Relaxed structures: P21/c Ag2SiS3(001) on Cmc21 Si2N2O(010)

2 cells of Ag2SiS3(001) on 2 of Si2N2O(010), with [1-10] along [100]; the film is strained by +3.9% and −4.9% in the plane and +0.8% along its normal. The learned potential PET-MAD placed the film on the substrate, for up to three pairs of terminations. DFT then relaxed up to 6 Å on each side of the interface, with the rest of the substrate held and the rest of the film rigid, and the same atoms of each slab alone.

The interface (32 Ag, 56 N, 28 O, 48 S and 72 Si atoms), relaxed in r2SCAN+rVV10:
236
Lattice="0 8.8743 0 -9.6977 0 0 0 0 56" pbc="T T F"
N -6.551 2.575 7.587
N -1.703 2.575 7.587
O -9.278 4.437 7.572
O -4.429 4.437 7.572
N -6.549 6.303 7.582
N -1.7 6.303 7.582
Si -5.048 2.983 7.943
Si -0.199 2.983 7.943
Si -5.047 5.891 7.942
Si -0.198 5.891 7.942
O -7.172 0.001 8.479
O -2.323 0.001 8.479
Si -7.256 7.27 8.749
Si -2.407 7.27 8.749
Si -7.257 1.605 8.75
Si -2.408 1.605 8.75
N -8.926 2.058 8.967
N -4.077 2.058 8.967
N -8.926 6.817 8.965
N -4.077 6.817 8.965
N -6.528 1.896 10.334
N -1.68 1.896 10.334
N -6.528 6.978 10.334
N -1.679 6.978 10.334
Si -4.851 1.571 10.463
Si -0.002 1.571 10.463
Si -4.85 7.303 10.46
Si -0.001 7.303 10.46
O -9.392 0 10.704
O -4.543 0 10.704
O -7.032 4.436 11.204
O -2.184 4.436 11.204
Si -7.271 2.857 11.548
Si -2.422 2.857 11.548
Si -7.271 6.016 11.548
Si -2.422 6.016 11.548
N -8.947 2.496 11.704
N -4.098 2.496 11.704
N -8.947 6.38 11.705
N -4.098 6.38 11.705
N -6.524 2.507 13.065
N -1.675 2.507 13.065
N -6.524 6.367 13.065
N -1.675 6.367 13.065
Si -4.85 2.869 13.213
Si -0.001 2.869 13.213
Si -4.85 6.005 13.213
Si -0.001 6.005 13.213
O -9.443 4.437 13.553
O -4.594 4.437 13.553
O -7.019 0 13.957
O -2.17 0 13.957
Si -7.274 1.568 14.297
Si -2.425 1.568 14.297
Si -7.274 7.306 14.297
Si -2.425 7.306 14.297
N -8.948 1.93 14.445
N -4.1 1.93 14.445
N -8.948 6.944 14.445
N -4.1 6.944 14.445
N -6.524 1.93 15.81
N -1.675 1.93 15.81
N -6.524 6.944 15.81
N -1.675 6.944 15.81
Si -4.85 1.568 15.957
Si -0.001 1.568 15.957
Si -4.85 7.306 15.957
Si -0.001 7.306 15.957
O -9.443 0 16.298
O -4.594 0 16.298
O -7.019 4.437 16.702
O -2.17 4.437 16.702
Si -7.274 2.869 17.042
Si -2.425 2.869 17.042
Si -7.274 6.005 17.042
Si -2.425 6.005 17.042
N -8.948 2.507 17.19
N -4.1 2.507 17.19
N -8.948 6.367 17.19
N -4.1 6.367 17.19
N -6.524 2.507 18.555
N -1.675 2.507 18.555
N -6.524 6.367 18.555
N -1.675 6.367 18.555
Si -4.85 2.869 18.702
Si -0.001 2.869 18.702
Si -4.85 6.005 18.702
Si -0.001 6.005 18.702
O -9.443 4.437 19.043
O -4.594 4.437 19.043
O -7.019 0 19.446
O -2.17 0 19.446
Si -7.274 1.568 19.787
Si -2.425 1.568 19.787
Si -7.274 7.306 19.787
Si -2.425 7.306 19.787
N -8.948 1.93 19.934
N -4.1 1.93 19.934
N -8.948 6.944 19.934
N -4.1 6.944 19.934
N -6.523 1.913 21.316
N -1.678 1.934 21.308
N -6.532 6.942 21.303
N -1.679 6.931 21.299
Si -9.696 1.573 21.448
Si -4.852 7.295 21.44
Si -0.005 7.305 21.441
Si -4.843 1.564 21.456
O -9.453 8.873 21.794
O -4.579 8.864 21.801
O -6.988 4.417 22.216
O -2.101 4.426 22.308
Si -7.279 5.984 22.529
Si -2.436 6 22.539
Si -7.265 2.854 22.562
Si -2.421 2.852 22.569
N -8.957 6.341 22.65
N -4.125 6.269 22.6
N -8.946 2.528 22.659
N -4.108 2.536 22.676
N -1.67 6.475 24.047
N -1.656 2.41 24.073
N -6.507 2.48 24.108
N -6.541 6.339 24.051
Si -9.678 2.805 24.21
Si -4.823 2.865 24.23
Si -0.003 6.039 24.177
Si -4.846 6.057 24.168
O -9.55 4.428 24.511
O -4.592 4.472 24.581
O -7.003 8.814 25.049
N -4.158 7.176 25.183
Si -7.375 1.534 25.267
Si -7.342 7.221 25.281
Si -2.539 7.335 25.254
Si -2.454 1.627 25.369
N -8.966 1.89 25.403
O -2.045 0.023 25.471
N -4.067 2.009 25.463
N -8.957 6.867 25.452
Ag -4.764 0.065 26.464
Ag -9.501 8.842 26.574
Ag -9.512 5.127 26.889
Ag -3.962 3.92 27.024
S -2.134 6.137 27.18
S -6.256 6.78 27.209
S -1.681 2.58 27.287
S -6.748 1.406 27.478
S -8.46 4.28 28.834
S -3.611 8.829 28.766
Si -6.819 5.722 28.92
Si -2.051 7.335 28.922
Si -1.933 1.313 28.951
Si -6.846 2.819 28.995
S -0.354 8.678 28.984
S -5.214 4.236 29.127
Ag -0.767 4.345 30.33
Ag -5.607 8.776 30.278
S -2.228 6.302 30.724
S -7.006 6.751 30.721
S -2.126 2.288 30.775
S -7.048 1.875 30.851
Ag -9.448 2.096 31.823
Ag -4.512 2.184 31.802
Ag -4.599 6.533 31.823
Ag -9.361 6.621 31.802
S -9.123 4.381 33.038
S -4.274 8.818 33.038
S -4.727 4.373 33.103
S -9.576 8.81 33.103
Ag -6.934 3.241 33.482
Ag -2.085 7.678 33.482
S -2.079 2.544 34.513
S -6.928 6.981 34.513
Si -3.54 4.131 34.815
Si -0.596 4.114 34.766
Si -8.389 8.569 34.815
Si -5.445 8.551 34.766
S -6.907 1.264 35.063
S -2.058 5.701 35.063
Ag -2.054 0.577 36.1
Ag -6.903 5.014 36.1
S -9.106 3.875 36.476
S -4.713 3.868 36.542
S -9.561 8.305 36.542
S -4.257 8.312 36.476
Ag -4.473 1.627 37.78
Ag -9.232 1.712 37.755
Ag -9.322 6.064 37.78
Ag -4.383 6.149 37.755
S -1.955 1.983 38.784
S -6.804 6.42 38.784
S -6.834 1.466 38.859
S -1.985 5.903 38.859
Ag -3.46 3.921 39.401
Ag -8.309 8.359 39.401
S -8.723 3.973 40.303
S -3.874 8.41 40.303
Si -2.228 0.943 40.575
Si -7.115 2.54 40.622
Si -7.077 5.38 40.575
Si -2.266 6.977 40.622
S -5.468 3.946 40.896
S -0.619 8.383 40.896
Ag -1.029 3.995 41.805
Ag -5.878 8.432 41.805
S -2.508 2.013 42.34
S -7.357 6.45 42.34
S -7.387 1.498 42.412
S -2.538 5.935 42.412
Ag -0.109 1.767 43.442
Ag -4.871 1.856 43.421
Ag -4.958 6.204 43.442
Ag -0.022 6.293 43.421
S -5.045 4.039 44.718
S -9.485 4.069 44.698
S -4.637 8.506 44.698
S -0.196 8.476 44.718
Ag -7.273 2.944 44.906
Ag -2.424 7.381 44.906
S -2.384 2.252 46.208
S -7.233 6.689 46.208
Si -0.953 3.873 46.447
Si -5.801 8.31 46.447
Si -3.881 3.801 46.454
Si -8.73 8.238 46.454
S -7.292 1.004 46.582
S -2.443 5.441 46.582
Ag -7.234 4.376 47.537
Ag -2.385 8.814 47.537
S -4.965 3.557 48.241
S -0.116 7.994 48.241
S -9.569 3.879 48.251
S -4.72 8.316 48.251
Ag -9.662 1.507 48.414
Ag -4.813 5.945 48.414

The strained slab of P21/c Ag2SiS3(001) alone (32 Ag, 48 S and 16 Si atoms), relaxed in r2SCAN+rVV10:
96
Lattice="0 8.8743 0 -9.6977 0 0 0 0 34.56" pbc="T T F"
Ag -4.193 2.054 6.523
Ag -9.043 6.5 6.523
S -6.577 1.947 6.701
S -1.776 2.361 6.727
S -1.729 6.388 6.703
S -6.626 6.806 6.727
Ag -2.951 4.418 7.653
Ag -7.805 8.859 7.661
S -8.413 4.292 8.327
S -3.566 8.728 8.336
Si -1.972 1.344 8.542
Si -6.74 2.918 8.54
Si -6.82 5.782 8.538
Si -1.893 7.354 8.545
S -5.167 4.395 8.855
S -0.321 8.831 8.864
Ag -0.67 4.317 9.832
Ag -5.525 8.754 9.838
S -7.009 1.847 10.33
S -2.2 2.38 10.342
S -2.16 6.279 10.332
S -7.049 6.811 10.342
Ag -9.458 2.074 11.416
Ag -4.523 2.162 11.395
Ag -4.609 6.511 11.416
Ag -9.371 6.6 11.395
S -9.134 4.359 12.63
S -4.285 8.796 12.63
S -4.738 4.351 12.696
S -9.587 8.789 12.696
Ag -6.944 3.219 13.075
Ag -2.095 7.657 13.075
S -2.09 2.522 14.105
S -6.939 6.959 14.105
Si -3.551 4.109 14.408
Si -0.607 4.092 14.358
Si -8.4 8.547 14.408
Si -5.456 8.529 14.358
S -6.917 1.242 14.655
S -2.068 5.679 14.655
Ag -2.065 0.555 15.693
Ag -6.913 4.992 15.693
S -4.723 3.846 16.135
S -9.117 3.853 16.069
S -9.572 8.283 16.135
S -4.268 8.29 16.069
Ag -9.242 1.69 17.347
Ag -4.393 6.128 17.347
Ag -4.484 1.605 17.372
Ag -9.333 6.042 17.372
S -1.966 1.961 18.377
S -6.815 6.398 18.377
S -6.845 1.444 18.451
S -1.996 5.881 18.451
Ag -3.471 3.9 18.993
Ag -8.32 8.337 18.993
S -8.734 3.951 19.895
S -3.885 8.388 19.895
Si -2.239 0.921 20.167
Si -7.125 2.518 20.214
Si -7.088 5.358 20.167
Si -2.276 6.955 20.214
S -5.479 3.924 20.488
S -0.63 8.361 20.488
Ag -1.04 3.973 21.397
Ag -5.889 8.41 21.397
S -2.519 1.991 21.932
S -7.368 6.429 21.932
S -7.397 1.476 22.004
S -2.549 5.913 22.004
Ag -0.12 1.745 23.034
Ag -4.882 1.834 23.013
Ag -4.968 6.182 23.034
Ag -0.033 6.271 23.013
S -9.496 4.047 24.29
S -5.056 4.017 24.31
S -4.647 8.484 24.29
S -0.207 8.454 24.31
Ag -7.284 2.922 24.499
Ag -2.435 7.359 24.499
S -2.395 2.23 25.8
S -7.244 6.667 25.8
Si -3.892 3.779 26.047
Si -0.963 3.851 26.039
Si -8.741 8.216 26.047
Si -5.812 8.288 26.039
S -7.303 0.982 26.174
S -2.454 5.419 26.174
Ag -7.245 4.354 27.129
Ag -2.396 8.792 27.129
S -4.976 3.535 27.834
S -9.579 3.857 27.844
S -0.127 7.972 27.834
S -4.731 8.294 27.844
Ag -9.673 1.485 28.007
Ag -4.824 5.923 28.007

The interface (32 Ag, 56 N, 28 O, 48 S and 72 Si atoms), relaxed in r2SCAN+rVV10:
236
Lattice="0 8.8743 0 -9.6977 0 0 0 0 56" pbc="T T F"
O -6.757 0.002 7.281
O -1.908 0.002 7.281
N -8.96 1.727 7.824
N -4.111 1.727 7.824
N -8.959 7.149 7.825
N -4.11 7.149 7.825
Si -7.415 1.341 7.955
Si -2.566 1.341 7.955
Si -7.413 7.535 7.951
Si -2.564 7.535 7.951
N -6.498 1.956 9.198
N -1.649 1.956 9.198
N -6.497 6.92 9.197
N -1.649 6.92 9.197
Si -9.667 1.547 9.332
Si -4.818 1.547 9.332
Si -9.666 7.331 9.333
Si -4.817 7.331 9.333
O -9.58 0.002 9.892
O -4.731 0.002 9.892
O -6.981 4.438 10.085
O -2.132 4.438 10.085
Si -7.281 2.892 10.438
Si -2.432 2.892 10.438
Si -7.281 5.984 10.439
Si -2.433 5.984 10.439
N -8.947 2.534 10.566
N -4.098 2.534 10.566
N -8.948 6.344 10.566
N -4.099 6.344 10.566
N -6.524 2.513 11.936
N -1.675 2.513 11.936
N -6.523 6.363 11.935
N -1.674 6.363 11.935
Si -4.849 2.872 12.08
Si 0 2.872 12.08
Si -4.849 6.002 12.081
Si 0 6.002 12.081
O -9.451 4.437 12.437
O -4.603 4.437 12.437
O -7.019 0 12.821
O -2.17 0 12.821
Si -7.274 1.568 13.162
Si -2.425 1.568 13.162
Si -7.274 7.306 13.162
Si -2.425 7.306 13.162
N -8.948 1.93 13.309
N -4.1 1.93 13.309
N -8.948 6.944 13.309
N -4.1 6.944 13.309
N -6.524 1.93 14.674
N -1.675 1.93 14.674
N -6.524 6.944 14.674
N -1.675 6.944 14.674
Si -4.85 1.568 14.822
Si -0.001 1.568 14.822
Si -4.85 7.306 14.822
Si -0.001 7.306 14.822
O -9.443 0 15.162
O -4.594 0 15.162
O -7.019 4.437 15.566
O -2.17 4.437 15.566
Si -7.274 2.869 15.906
Si -2.425 2.869 15.906
Si -7.274 6.005 15.906
Si -2.425 6.005 15.906
N -8.948 2.507 16.054
N -4.1 2.507 16.054
N -8.948 6.367 16.054
N -4.1 6.367 16.054
N -6.524 2.507 17.419
N -1.675 2.507 17.419
N -6.524 6.367 17.419
N -1.675 6.367 17.419
Si -4.85 2.869 17.567
Si -0.001 2.869 17.567
Si -4.85 6.005 17.567
Si -0.001 6.005 17.567
O -9.443 4.437 17.907
O -4.594 4.437 17.907
O -7.019 0 18.311
O -2.17 0 18.311
Si -7.274 1.568 18.651
Si -2.425 1.568 18.651
Si -7.274 7.306 18.651
Si -2.425 7.306 18.651
N -8.948 1.93 18.799
N -4.1 1.93 18.799
N -8.948 6.944 18.799
N -4.1 6.944 18.799
N -6.524 1.93 20.164
N -1.675 1.93 20.164
N -6.524 6.944 20.164
N -1.675 6.944 20.164
Si -4.85 1.568 20.311
Si -0.001 1.568 20.311
Si -4.85 7.306 20.311
Si -0.001 7.306 20.311
O -9.45 0.002 20.647
O -4.589 0 20.648
O -7.028 4.445 21.033
O -2.174 4.445 21.089
Si -7.263 2.879 21.386
Si -2.43 2.867 21.398
Si -7.273 6.008 21.407
Si -2.43 6.022 21.407
N -8.942 2.522 21.516
N -4.097 2.498 21.553
N -8.943 6.401 21.572
N -4.107 6.376 21.557
N -6.502 2.493 22.886
N -1.673 2.475 22.895
N -6.531 6.312 22.934
N -1.679 6.441 22.899
Si -0.007 2.887 23.007
Si -4.844 2.869 23.068
Si -4.856 5.995 23.069
Si -0.019 6.028 23.074
O -4.562 4.434 23.401
O -9.514 4.451 23.352
O -7.283 8.796 23.516
O -2.214 0.024 24.025
Si -7.276 1.469 24.047
Si -7.289 7.289 24.15
Si -2.398 1.638 24.221
N -8.901 2.028 24.234
Si -2.419 7.278 24.225
N -4.101 6.909 24.328
N -4.073 2.007 24.359
N -8.932 6.808 24.409
N -6.546 1.55 25.535
Si -4.936 1.489 25.75
Si -0.007 1.685 25.674
N -1.605 2.219 25.653
N -1.7 6.73 25.662
N -6.51 7.09 25.652
O -9.634 0.073 25.843
Ag -1.742 4.494 25.794
Si -0.162 7.332 25.756
Si -4.866 7.363 25.787
O -4.34 0.003 26.197
Ag -6.956 5.344 27.075
Ag -7.224 8.862 27.079
Ag -2.16 0.891 27.348
S -8.486 2.543 27.277
S -4.529 2.741 27.571
S -4.3 6.204 27.614
S -9.255 7.409 27.918
S -1.305 4.528 28.788
Si -9.33 3.169 29.1
S -6.142 0.013 29.275
Si -4.578 1.525 29.296
Si -4.497 7.466 29.29
Si -9.442 5.922 29.361
S -2.914 0.091 29.481
S -7.724 4.621 29.47
Ag -3.17 4.468 30.415
Ag -8.291 0.013 30.649
S -9.672 2.045 30.828
S -4.741 2.598 31.061
S -4.685 6.399 31.073
S -9.639 6.815 31.224
Ag -2.348 2.231 32.121
Ag -7.11 2.319 32.1
Ag -7.197 6.668 32.121
Ag -2.261 6.756 32.1
S -6.872 0.079 33.336
S -2.024 4.516 33.336
S -2.476 0.071 33.401
S -7.325 4.508 33.401
Ag -9.532 3.376 33.78
Ag -4.683 7.814 33.78
S -4.677 2.679 34.81
S -9.526 7.116 34.81
Si -3.194 4.249 35.063
Si -6.138 4.266 35.113
Si -8.043 8.686 35.063
Si -1.29 8.704 35.113
S -9.505 1.399 35.361
S -4.656 5.836 35.361
Ag -4.652 0.712 36.398
Ag -9.501 5.149 36.398
S -7.311 4.003 36.84
S -2.006 4.01 36.774
S -6.855 8.447 36.774
S -2.462 8.44 36.84
Ag -7.072 1.762 38.078
Ag -2.132 1.847 38.052
Ag -2.223 6.199 38.078
Ag -6.981 6.285 38.052
S -4.553 2.118 39.082
S -9.402 6.555 39.082
S -9.432 1.601 39.157
S -4.583 6.038 39.157
Ag -6.058 4.057 39.698
Ag -1.209 8.494 39.698
S -1.623 4.108 40.601
S -6.472 8.545 40.601
Si -4.826 1.078 40.873
Si -0.015 2.675 40.919
Si -9.675 5.515 40.873
Si -4.864 7.112 40.919
S -8.066 4.081 41.193
S -3.217 8.518 41.193
Ag -3.627 4.13 42.102
Ag -8.476 8.567 42.102
S -5.106 2.148 42.638
S -0.257 6.585 42.638
S -0.287 1.633 42.709
S -5.136 6.07 42.709
Ag -2.707 1.902 43.74
Ag -7.469 1.991 43.719
Ag -7.556 6.339 43.74
Ag -2.62 6.428 43.719
S -7.634 4.192 45.049
S -2.372 4.18 44.959
S -7.22 8.617 44.959
S -2.785 8.629 45.049
Ag -0.157 3.068 45.212
Ag -5.005 7.505 45.212
S -5.023 2.38 46.493
S -0.175 6.817 46.493
Si -3.526 3.929 46.706
Si -8.375 8.367 46.706
Si -6.458 3.995 46.785
Si -1.609 8.432 46.785
S -0.113 1.126 46.887
S -4.962 5.563 46.887
Ag -4.97 0.086 47.828
Ag -0.121 4.523 47.828
S -2.396 3.667 48.462
S -7.245 8.104 48.462
S -7.505 3.985 48.608
S -2.656 8.422 48.608
Ag -7.431 1.61 48.709
Ag -2.583 6.047 48.709

The strained slab of P21/c Ag2SiS3(001) alone (32 Ag, 48 S and 16 Si atoms), relaxed in r2SCAN+rVV10:
96
Lattice="0 8.8743 0 -9.6977 0 0 0 0 34.56" pbc="T T F"
Ag -1.915 2.197 6.535
Ag -6.763 6.638 6.535
S -4.305 2.299 6.631
S -9.153 6.739 6.63
S -9.207 1.878 6.81
S -4.357 6.317 6.81
Ag -5.537 4.245 7.669
Ag -0.689 8.681 7.673
S -6.157 0.001 8.324
S -1.308 4.438 8.32
Si -4.479 1.379 8.493
Si -9.326 5.817 8.491
Si -9.42 2.954 8.589
Si -4.571 7.391 8.591
S -7.762 4.334 8.865
S -2.914 8.772 8.869
Ag -8.113 0.038 9.831
Ag -3.261 4.475 9.828
S -4.738 2.477 10.261
S -9.587 6.912 10.26
S -9.67 1.935 10.403
S -4.821 6.369 10.404
Ag -2.354 2.227 11.405
Ag -7.116 2.315 11.384
Ag -7.202 6.664 11.405
Ag -2.267 6.753 11.384
S -6.878 0.075 12.62
S -2.029 4.512 12.62
S -2.482 0.067 12.685
S -7.331 4.505 12.685
Ag -9.537 3.373 13.064
Ag -4.689 7.81 13.064
S -4.683 2.675 14.094
S -9.532 7.112 14.094
Si -3.2 4.245 14.348
Si -8.049 8.682 14.348
Si -6.144 4.263 14.397
Si -1.295 8.7 14.397
S -9.51 1.395 14.645
S -4.661 5.832 14.645
Ag -4.658 0.708 15.682
Ag -9.507 5.145 15.682
S -7.316 3.999 16.124
S -2.012 4.006 16.058
S -6.861 8.443 16.058
S -2.468 8.436 16.124
Ag -2.138 1.843 17.336
Ag -6.986 6.281 17.336
Ag -7.077 1.758 17.361
Ag -2.228 6.195 17.361
S -9.438 1.597 18.441
S -4.559 2.114 18.366
S -4.589 6.034 18.441
S -9.408 6.551 18.366
Ag -6.064 4.053 18.982
Ag -1.215 8.49 18.982
S -1.629 4.104 19.885
S -6.478 8.541 19.885
Si -4.832 1.074 20.157
Si -0.021 2.671 20.203
Si -9.681 5.511 20.157
Si -4.87 7.108 20.203
S -8.072 4.077 20.477
S -3.223 8.514 20.477
Ag -3.633 4.126 21.386
Ag -8.482 8.563 21.386
S -5.112 2.144 21.921
S -0.263 6.582 21.921
S -0.293 1.629 21.993
S -5.142 6.066 21.993
Ag -2.713 1.898 23.024
Ag -7.475 1.987 23.003
Ag -7.561 6.335 23.024
Ag -2.626 6.424 23.003
S -2.377 4.176 24.243
S -7.226 8.614 24.243
S -7.639 4.188 24.333
S -2.791 8.625 24.333
Ag -0.162 3.064 24.496
Ag -5.011 7.501 24.496
S -5.029 2.376 25.777
S -0.18 6.814 25.777
Si -3.532 3.925 25.99
Si -8.38 8.363 25.99
Si -6.463 3.992 26.069
Si -1.615 8.429 26.069
S -0.118 1.122 26.171
S -4.967 5.559 26.171
Ag -4.976 0.082 27.111
Ag -0.127 4.519 27.111
S -2.402 3.663 27.746
S -7.251 8.1 27.746
S -7.511 3.981 27.892
S -2.662 8.418 27.892
Ag -7.437 1.606 27.993
Ag -2.588 6.043 27.993

The interface (32 Ag, 56 N, 28 O, 48 S and 72 Si atoms), relaxed in r2SCAN+rVV10:
236
Lattice="0 8.8743 0 -9.6977 0 0 0 0 56" pbc="T T F"
O -6.757 0.002 7.27
O -1.908 0.002 7.27
N -8.96 1.727 7.813
N -4.111 1.727 7.813
N -8.959 7.149 7.814
N -4.11 7.149 7.814
Si -7.415 1.341 7.944
Si -2.566 1.341 7.944
Si -7.413 7.535 7.94
Si -2.564 7.535 7.94
N -6.498 1.956 9.187
N -1.649 1.956 9.187
N -6.497 6.92 9.186
N -1.649 6.92 9.186
Si -9.667 1.547 9.321
Si -4.818 1.547 9.321
Si -9.666 7.331 9.322
Si -4.817 7.331 9.322
O -9.58 0.002 9.881
O -4.731 0.002 9.881
O -6.981 4.438 10.074
O -2.132 4.438 10.074
Si -7.281 2.892 10.427
Si -2.432 2.892 10.427
Si -7.281 5.984 10.428
Si -2.433 5.984 10.428
N -8.947 2.534 10.555
N -4.098 2.534 10.555
N -8.948 6.344 10.556
N -4.099 6.344 10.556
N -6.524 2.513 11.925
N -1.675 2.513 11.925
N -6.523 6.363 11.924
N -1.674 6.363 11.924
Si -4.849 2.872 12.069
Si 0 2.872 12.069
Si -4.849 6.002 12.07
Si 0 6.002 12.07
O -9.451 4.437 12.426
O -4.603 4.437 12.426
O -7.019 0 12.81
O -2.17 0 12.81
Si -7.274 1.568 13.151
Si -2.425 1.568 13.151
Si -7.274 7.306 13.151
Si -2.425 7.306 13.151
N -8.948 1.93 13.298
N -4.1 1.93 13.298
N -8.948 6.944 13.298
N -4.1 6.944 13.298
N -6.524 1.93 14.663
N -1.675 1.93 14.663
N -6.524 6.944 14.663
N -1.675 6.944 14.663
Si -4.85 1.568 14.811
Si -0.001 1.568 14.811
Si -4.85 7.306 14.811
Si -0.001 7.306 14.811
O -9.443 0 15.151
O -4.594 0 15.151
O -7.019 4.437 15.555
O -2.17 4.437 15.555
Si -7.274 2.869 15.895
Si -2.425 2.869 15.895
Si -7.274 6.005 15.895
Si -2.425 6.005 15.895
N -8.948 2.507 16.043
N -4.1 2.507 16.043
N -8.948 6.367 16.043
N -4.1 6.367 16.043
N -6.524 2.507 17.408
N -1.675 2.507 17.408
N -6.524 6.367 17.408
N -1.675 6.367 17.408
Si -4.85 2.869 17.555
Si -0.001 2.869 17.555
Si -4.85 6.005 17.555
Si -0.001 6.005 17.555
O -9.443 4.437 17.896
O -4.594 4.437 17.896
O -7.019 0 18.3
O -2.17 0 18.3
Si -7.274 1.568 18.64
Si -2.425 1.568 18.64
Si -7.274 7.306 18.64
Si -2.425 7.306 18.64
N -8.948 1.93 18.788
N -4.1 1.93 18.788
N -8.948 6.944 18.788
N -4.1 6.944 18.788
N -6.524 1.93 20.153
N -1.675 1.93 20.153
N -6.524 6.944 20.153
N -1.675 6.944 20.153
Si -4.85 1.568 20.3
Si -0.001 1.568 20.3
Si -4.85 7.306 20.3
Si -0.001 7.306 20.3
O -9.449 0 20.643
O -4.588 0.001 20.64
O -7.028 4.443 21.006
O -2.167 4.443 21.089
Si -7.269 2.882 21.372
Si -2.43 2.864 21.385
Si -7.262 6.003 21.385
Si -2.428 6.021 21.403
N -8.942 2.504 21.532
N -4.104 2.51 21.537
N -8.944 6.361 21.525
N -4.096 6.388 21.557
N -1.679 2.445 22.878
N -6.517 2.551 22.884
N -6.505 6.351 22.893
N -1.677 6.403 22.916
Si -4.847 2.888 23.049
Si -0.021 2.861 23.025
Si -0.007 5.997 23.02
Si -4.839 6.009 23.076
O -9.505 4.426 23.366
O -4.545 4.442 23.406
O -7.237 0.018 23.461
Si -7.277 1.532 24.05
Si -7.269 7.369 24.076
O -2.177 8.861 24.059
Si -2.4 1.611 24.212
N -8.936 1.981 24.289
N -4.084 1.964 24.308
N -8.913 6.857 24.259
Si -2.388 7.245 24.255
N -4.074 6.887 24.379
N -6.499 1.773 25.533
N -1.647 2.161 25.643
N -6.592 7.271 25.579
Si -4.885 1.509 25.744
Si -0.125 1.507 25.663
N -1.582 6.698 25.704
Si -9.661 7.205 25.73
Si -4.995 7.42 25.74
Ag -1.69 4.403 25.816
O -9.552 8.816 25.968
O -4.371 0.015 26.209
Ag -7.749 1.945 27.151
S -8.505 6.387 27.417
Ag -2.188 8.039 27.39
S -4.38 2.727 27.551
S -4.492 6.202 27.607
Ag -6.4 4.458 27.704
S -0.017 1.409 28.296
S -6.364 0.076 28.937
S -1.517 4.458 28.931
Si -4.723 1.469 29.234
Si -9.512 5.802 29.194
Si -4.809 7.476 29.281
S -3.133 8.865 29.49
Si -0.06 3.002 29.631
S -8.013 4.278 29.746
Ag -8.405 0.141 30.493
Ag -3.476 4.573 30.505
S -0.18 7.015 30.854
S -4.978 2.541 30.999
S -5.095 6.436 31.06
S -0.268 2.066 31.479
Ag -7.414 2.441 32.145
Ag -2.565 6.878 32.145
Ag -2.652 2.353 32.166
Ag -7.501 6.79 32.166
S -7.176 0.201 33.38
S -2.78 0.193 33.446
S -7.629 4.63 33.446
S -2.328 4.638 33.38
Ag -0.138 3.498 33.825
Ag -4.987 7.936 33.825
S -4.981 2.801 34.855
S -0.132 7.238 34.855
Si -3.498 4.371 35.108
Si -8.347 8.808 35.108
Si -6.442 4.388 35.158
Si -1.594 8.826 35.158
S -0.111 1.521 35.406
S -4.96 5.958 35.406
Ag -4.956 0.834 36.443
Ag -0.107 5.271 36.443
S -2.31 4.132 36.819
S -7.159 8.569 36.819
S -7.615 4.125 36.885
S -2.766 8.562 36.885
Ag -7.375 1.884 38.122
Ag -2.436 1.969 38.097
Ag -2.527 6.321 38.122
Ag -7.285 6.406 38.097
S -4.857 2.24 39.127
S -0.009 6.677 39.127
S -0.039 1.723 39.201
S -4.887 6.16 39.201
Ag -6.362 4.178 39.743
Ag -1.513 8.616 39.743
S -1.927 4.23 40.645
S -6.776 8.667 40.645
Si -5.13 1.2 40.917
Si -0.281 5.637 40.917
Si -0.319 2.797 40.964
Si -5.168 7.234 40.964
S -8.37 4.203 41.238
S -3.521 8.64 41.238
Ag -3.931 4.252 42.147
Ag -8.78 8.689 42.147
S -5.41 2.27 42.682
S -0.561 6.707 42.682
S -0.591 1.755 42.754
S -5.44 6.192 42.754
Ag -3.011 2.024 43.785
Ag -7.773 2.113 43.763
Ag -7.86 6.461 43.785
Ag -2.924 6.55 43.763
S -2.69 4.326 45.04
S -7.539 8.763 45.04
S -7.947 4.296 45.06
S -3.098 8.733 45.06
Ag -0.477 3.201 45.249
Ag -5.326 7.638 45.249
S -5.286 2.509 46.551
S -0.438 6.946 46.551
Si -6.784 4.058 46.797
Si -3.855 4.13 46.789
Si -1.935 8.495 46.797
Si -8.703 8.567 46.789
S -0.496 1.261 46.925
S -5.345 5.698 46.925
Ag -5.287 0.196 47.879
Ag -0.439 4.633 47.879
S -7.867 3.814 48.584
S -2.773 4.136 48.594
S -3.018 8.251 48.584
S -7.622 8.573 48.594
Ag -2.866 1.764 48.757
Ag -7.715 6.202 48.757
